Relaxed structures from a DFT study of the asymmetric 33.6° grain boundary (-2 -13 5)/(-3 -3 2) (Σ33) in L12 Al3Sc

They can include metastable forms and reference structures, such as a clean host or a free molecule. Learned potentials proposed many of the starting structures, and made any amorphous part.

A form of the boundary (336 Al and 112 Sc atoms), relaxed in r2SCAN:
448
Lattice="13.5538 0 0.0012 0 17.338 -0.0111 4.9611 -3.2178 33.6284" pbc="T T T"
Al 0 0 0
Sc 0 8.669 0
Al 3.692 3.383 0.134
Al 3.696 12.038 0.139
Al 7.391 6.748 0.303
Sc 7.395 15.404 0.288
Al 11.089 1.446 0.446
Al 11.099 10.108 0.443
Sc 1.226 4.826 0.57
Al 1.239 13.48 0.581
Al 4.923 8.186 0.734
Al 4.929 16.855 0.712
Al 8.628 2.891 0.885
Sc 8.635 11.536 0.872
Al 12.322 6.27 1.017
Al 12.332 14.932 1.026
Sc 2.461 0.976 1.153
Al 2.459 9.624 1.175
Al 6.163 4.343 1.318
Al 6.169 12.992 1.294
Sc 9.865 7.707 1.443
Al 9.861 16.378 1.467
Al 13.544 2.422 1.594
Al 13.559 11.072 1.619
Sc 3.698 14.444 1.735
Al 3.693 5.789 1.751
Al 7.402 0.477 1.889
Al 7.392 9.132 1.895
Al 11.098 12.507 2.05
Sc 11.077 3.877 2.051
Al 1.219 7.234 2.197
Al 1.23 15.901 2.172
Al 4.933 1.939 2.297
Sc 4.932 10.59 2.301
Al 8.618 5.316 2.518
Al 8.626 13.946 2.475
Sc 12.324 0.005 2.624
Al 12.326 8.676 2.645
Al 2.436 3.4 2.751
Al 2.463 12.038 2.763
Sc 6.144 6.728 2.917
Al 6.171 15.393 2.882
Al 9.865 1.447 3.069
Al 9.875 10.09 3.074
Al 13.54 4.848 3.208
Sc 13.554 13.504 3.198
Al 3.695 16.856 3.313
Al 3.718 8.181 3.373
Sc 7.391 2.88 3.501
Al 7.408 11.526 3.478
Al 11.086 6.294 3.645
Al 11.104 14.934 3.656
Al 1.221 0.981 3.765
Sc 1.258 9.622 3.835
Al 4.941 4.352 3.945
Al 4.943 12.98 3.901
Al 8.59 7.709 4.113
Sc 8.622 16.365 4.082
Al 12.304 2.432 4.231
Al 12.335 11.077 4.269
Sc 2.474 5.796 4.362
Al 2.467 14.457 4.374
Al 6.154 0.46 4.488
Al 6.2 9.089 4.526
Al 9.827 3.857 4.664
Sc 9.865 12.506 4.662
Sc 3.69 1.944 4.836
Al 13.556 15.922 4.848
Al 13.558 7.236 4.856
Al 3.738 10.565 4.906
Al 7.405 13.921 5.097
Al 7.349 5.325 5.197
Al 11.086 0.019 5.269
Sc 11.116 8.66 5.312
Al 1.222 3.438 5.401
Al 1.226 12.09 5.388
Sc 4.922 15.403 5.436
Al 8.658 1.424 5.711
Al 5.032 6.728 5.688
Al 8.618 9.996 5.676
Sc 12.244 4.87 5.824
Al 12.34 13.533 5.846
Al 2.494 -0.426 5.931
Al 2.492 8.115 6.038
Sc 6.136 11.477 6.041
Al 6.128 2.802 6.079
Al 9.731 6.283 6.138
Al 9.902 14.918 6.249
Sc 13.582 1.073 6.384
Al 13.575 9.588 6.437
Al 3.682 4.328 6.539
Al 3.715 12.992 6.506
Al 7.291 16.343 6.709
Al 11.069 2.398 6.8
Al 11.08 11.066 6.869
Al 1.201 5.764 6.966
Al 4.916 0.503 7.139
Sc 1.368 14.576 7.063
Al 5.047 9.077 7.19
Sc 8.632 3.803 7.292
Al 8.557 12.36 7.322
Al 2.702 1.939 7.42
Sc 2.502 10.568 7.392
Al 12.303 15.992 7.403
Al 6.113 13.785 7.619
Al 12.395 7.136 7.839
Al 5.924 4.691 7.862
Sc 7.446 7.049 7.907
Sc 9.77 -0.073 8
Al 13.598 12.198 7.966
Al 7.404 10.007 8.13
Al 7.242 1.394 8.201
Al 9.917 8.657 8.167
Al 4.187 15.546 8.212
Sc 3.849 6.763 8.383
Sc 10.996 13.406 8.528
Al 8.408 14.703 8.514
Al 14.71 -0.079 8.701
Al 10.08 5.867 8.663
Sc 12.366 4.132 8.873
Al 14.864 8.233 8.902
Al 12.3 1.139 8.985
Sc 12.426 9.854 9.029
Al 14.76 2.626 9.404
Al 13.4 14.69 9.413
Al 3.716 3.977 9.536
Al 1.405 5.471 9.503
Al 3.831 9.755 9.73
Sc 3.681 12.848 9.672
Al 14.966 10.92 9.801
Sc 3.7 1.014 9.93
Al 2.419 15.468 10.03
Al 6.243 11.45 10.137
Al 6.283 -0.188 10.234
Al 6.136 2.724 10.238
Al 6.147 8.451 10.15
Al 6.263 14.288 10.22
Al 6.122 5.709 10.266
Al 8.694 1.279 10.567
Sc 8.648 4.206 10.629
Al 8.598 7.087 10.642
Sc 8.697 9.974 10.627
Al 8.688 12.889 10.576
Sc 8.702 15.776 10.931
Al 11.153 -0.181 11.005
Al 11.103 2.701 11.097
Al 11.132 5.572 11.139
Al 11.08 8.472 11.069
Al 11.114 11.431 11.098
Al 11.194 14.412 11.233
Al 13.554 4.167 11.54
Sc 13.559 7.055 11.49
Sc 13.578 1.275 11.617
Sc 13.583 12.787 11.553
Al 13.467 9.888 11.683
Al 13.584 15.753 11.777
Al 2.54 5.654 11.938
Al 2.498 8.475 11.9
Al 2.485 2.698 11.964
Al 2.529 11.398 12.106
Al 2.447 -0.171 12.179
Al 2.494 14.144 12.214
Al 4.963 1.252 12.439
Sc 4.945 4.139 12.427
Al 4.904 7.049 12.368
Sc 4.963 9.936 12.411
Al 4.967 12.822 12.364
Sc 4.908 15.713 12.357
Al 7.415 2.733 12.826
Al 7.394 8.488 12.823
Al 7.421 11.383 12.814
Al 7.398 -0.147 12.913
Al 7.398 5.614 12.851
Al 7.408 14.272 12.897
Sc 9.877 1.284 13.308
Al 9.87 4.169 13.291
Sc 9.857 7.057 13.274
Al 9.889 9.95 13.274
Sc 9.867 12.854 13.336
Al 9.902 15.745 13.4
Al 12.342 5.606 13.739
Al 12.332 -0.148 13.805
Al 12.321 2.734 13.76
Al 12.332 8.459 13.764
Al 12.324 11.385 13.758
Al 12.354 14.264 13.788
Al 14.782 1.286 14.238
Sc 14.807 4.156 14.16
Al 14.808 7.041 14.161
Sc 14.795 9.92 14.229
Al 14.77 12.798 14.238
Sc 14.801 15.716 14.308
Al 3.725 -0.183 14.644
Al 3.714 2.718 14.615
Al 3.717 5.602 14.608
Al 3.709 8.48 14.59
Al 3.722 11.368 14.632
Al 3.736 14.264 14.645
Sc 6.188 1.29 15.048
Al 6.187 4.17 15.046
Al 6.185 9.924 15.032
Sc 6.184 12.807 15.026
Al 6.166 15.715 15.048
Sc 6.179 7.05 15.059
Al 8.645 -0.156 15.513
Al 8.647 2.729 15.495
Al 8.644 5.608 15.483
Al 8.645 8.494 15.478
Al 8.646 11.374 15.49
Al 8.643 14.265 15.512
Al 11.1 7.05 15.935
Sc 11.105 9.931 15.943
Al 11.105 1.292 15.958
Sc 11.102 4.173 15.954
Al 11.093 12.82 15.954
Sc 11.112 15.726 15.952
Al 13.557 -0.152 16.408
Al 13.563 2.732 16.387
Al 13.576 5.612 16.371
Al 13.57 8.482 16.385
Al 13.568 11.357 16.403
Al 13.561 14.268 16.416
Sc 2.484 1.285 16.821
Al 2.481 4.175 16.802
Sc 2.482 7.049 16.813
Al 2.483 9.924 16.823
Sc 2.48 12.814 16.804
Al 2.482 15.718 16.802
Al 4.957 -0.169 17.209
Al 4.95 2.742 17.223
Al 4.948 5.617 17.241
Al 4.955 11.366 17.239
Al 4.961 14.251 17.218
Al 4.942 8.487 17.255
Sc 7.406 -1.627 17.674
Al 7.425 1.278 17.671
Sc 7.413 4.168 17.683
Al 7.418 7.049 17.691
Sc 7.416 9.926 17.671
Al 7.413 12.806 17.668
Al 9.875 -0.166 18.113
Al 9.872 2.724 18.136
Al 9.873 5.605 18.147
Al 9.874 8.49 18.143
Al 9.871 11.37 18.13
Al 9.873 14.255 18.112
Al 12.352 -1.617 18.577
Sc 12.334 1.291 18.6
Al 12.333 4.174 18.594
Sc 12.339 7.049 18.567
Al 12.331 9.929 18.58
Sc 12.33 12.809 18.578
Al 14.782 -0.165 18.98
Al 14.796 2.731 18.994
Al 14.809 5.619 19.036
Al 14.801 8.497 19.018
Al 14.805 11.381 19.011
Al 14.793 14.281 18.981
Sc 3.717 -1.617 19.318
Al 3.748 1.3 19.388
Sc 3.723 4.178 19.397
Al 3.736 12.813 19.388
Al 3.71 7.058 19.464
Sc 3.711 9.942 19.466
Al 6.164 -0.165 19.838
Al 6.186 14.246 19.821
Al 6.194 2.714 19.868
Al 6.186 5.639 19.862
Al 6.176 8.492 19.887
Al 6.197 11.365 19.866
Al 8.616 -1.647 20.226
Sc 8.651 1.245 20.29
Al 8.648 9.93 20.335
Sc 8.641 12.815 20.318
Al 8.629 4.149 20.352
Sc 8.661 7.041 20.352
Al 11.11 -0.173 20.729
Al 11.12 14.246 20.713
Al 11.097 2.715 20.812
Al 11.124 5.61 20.802
Al 11.12 8.484 20.775
Al 11.103 11.366 20.8
Sc 13.555 4.162 21.215
Sc 13.573 9.959 21.199
Al 13.555 12.847 21.187
Sc 13.61 -1.615 21.268
Al 13.551 1.277 21.262
Al 13.614 7.05 21.258
Al 16.024 -0.045 21.412
Al 16.071 14.27 21.447
Al 15.989 2.701 21.52
Al 16.02 5.624 21.725
Al 15.978 8.445 21.688
Al 16.033 11.4 21.662
Al 4.934 -1.655 21.849
Al 5.051 4.211 21.942
Sc 4.94 12.824 22.009
Sc 4.935 1.311 22.072
Sc 4.959 7.043 22.136
Al 4.964 9.932 22.086
Al 7.324 -0.313 22.393
Al 7.404 2.667 22.528
Al 7.386 8.526 22.487
Al 7.415 11.398 22.529
Al 7.438 5.627 22.557
Al 7.365 14.28 22.621
Sc 9.816 -1.678 22.695
Sc 9.821 4.124 22.999
Al 9.92 7.012 22.983
Sc 9.87 9.893 22.997
Al 9.83 1.21 23.05
Al 9.824 12.82 23.059
Al 12.255 -0.189 23.406
Al 12.396 8.39 23.36
Al 12.382 11.374 23.388
Al 12.235 14.286 23.391
Al 12.275 2.648 23.488
Al 12.371 5.647 23.476
Al 16.099 -1.37 23.595
Sc 14.818 13.085 23.696
Al 3.552 3.179 23.825
Al 14.687 4.343 23.896
Sc 14.837 1.251 23.954
Al 3.559 8.628 24.122
Al 14.802 10.121 24.09
Al 5.118 -0.592 24.212
Al 3.758 11.473 24.222
Sc 6.092 4.244 24.597
Al 6.218 12.959 24.64
Al 3.654 5.865 24.723
Sc 6.152 9.967 24.753
Al 3.808 14.177 24.925
Al 8.438 8.231 24.963
Al 10.11 -0.605 25.112
Sc 7.522 0.693 25.098
Sc 14.669 7.336 25.242
Al 14.331 -1.448 25.413
Al 11.276 12.705 25.424
Al 11.114 4.092 25.496
Al 8.601 5.441 25.458
Sc 8.748 14.171 25.626
Al 4.92 1.901 25.659
Sc 11.072 7.05 25.719
Al 6.123 6.963 25.787
Al 12.594 9.407 25.764
Al 12.405 0.313 26.007
Al 6.215 -1.893 26.223
Sc 16.016 3.531 26.234
Al 15.816 12.159 26.205
Al 9.961 1.738 26.303
Sc 9.886 10.296 26.334
Al 13.471 5.022 26.436
Al 13.602 13.596 26.486
Sc 17.15 -0.478 26.563
Al 17.317 8.335 26.66
Al 7.438 3.032 26.757
Al 7.449 11.7 26.825
Al 11.227 -2.244 26.917
Al 14.803 1.106 27.12
Al 14.836 9.77 27.087
Al 4.943 4.511 27.188
Sc 4.937 13.026 27.242
Al 8.616 -0.819 27.377
Al 8.787 7.816 27.488
Al 12.39 11.297 27.547
Sc 12.382 2.622 27.585
Al 16.026 5.983 27.588
Al 16.024 14.524 27.695
Al 6.178 0.566 27.78
Sc 6.274 9.229 27.802
Al 9.9 4.103 27.95
Al 13.486 7.371 27.937
Al 9.86 12.675 27.914
Sc 13.596 -1.304 28.19
Al 17.292 2.008 28.238
Al 17.296 10.661 28.225
Sc 7.402 5.439 28.314
Al 11.169 8.774 28.429
Al 7.432 14.079 28.357
Al 11.113 0.178 28.529
Al 14.78 3.533 28.72
Al 4.962 -1.823 28.778
Al 4.96 6.863 28.77
Sc 14.828 12.155 28.789
Sc 8.653 1.592 28.964
Al 8.691 10.242 28.962
Al 12.318 5.009 29.1
Al 12.364 13.639 29.137
Al 16.051 -0.358 29.252
Sc 16.044 8.303 29.264
Al 6.183 3.022 29.357
Al 6.214 11.666 29.395
Sc 9.896 -2.266 29.544
Al 9.928 6.39 29.513
Al 13.575 1.119 29.725
Al 13.577 9.747 29.681
Sc 17.26 4.477 29.791
Al 17.297 13.118 29.861
Al 7.414 -0.836 29.97
Al 7.432 7.804 29.981
Al 11.11 2.572 30.148
Sc 11.127 11.219 30.125
Al 14.823 -2.758 30.313
Al 14.8 5.917 30.253
Sc 4.964 0.595 30.428
Al 4.978 9.251 30.418
Al 8.643 4.009 30.552
Al 8.653 12.652 30.557
Al 12.347 -1.294 30.743
Sc 12.374 7.371 30.709
Al 16.055 2.06 30.863
Al 16.082 10.698 30.875
Al 6.192 5.422 30.981
Sc 6.194 14.094 31.002
Al 9.9 8.783 31.107
Al 9.892 0.152 31.151
Sc 13.586 3.509 31.325
Al 13.585 12.16 31.329
Al 17.299 6.865 31.428
Al 17.288 -1.803 31.454
Al 7.42 1.592 31.576
Sc 7.441 10.222 31.575
Al 11.126 4.966 31.731
Al 11.116 13.622 31.737
Sc 14.82 -0.345 31.891
Al 14.825 8.309 31.875
Al 4.959 3.027 32.007
Al 4.974 11.677 32.032
Al 8.657 -2.279 32.159
Sc 8.653 6.392 32.183
Al 12.349 1.106 32.332
Al 12.355 9.756 32.308
Al 16.059 4.474 32.451
Sc 16.057 13.123 32.473
Al 6.186 -0.833 32.6
Al 6.196 7.828 32.609
Al 9.89 11.207 32.74
Sc 9.883 2.562 32.754
Al 13.589 -2.756 32.914
Al 13.595 5.913 32.892
Al 17.279 0.619 33.045
Sc 17.292 9.272 33.055
Al 7.419 3.99 33.182
Al 7.429 12.653 33.18
Sc 11.123 -1.305 33.338
Al 11.127 7.351 33.323
Al 14.822 2.061 33.487
Al 14.826 10.715 33.492
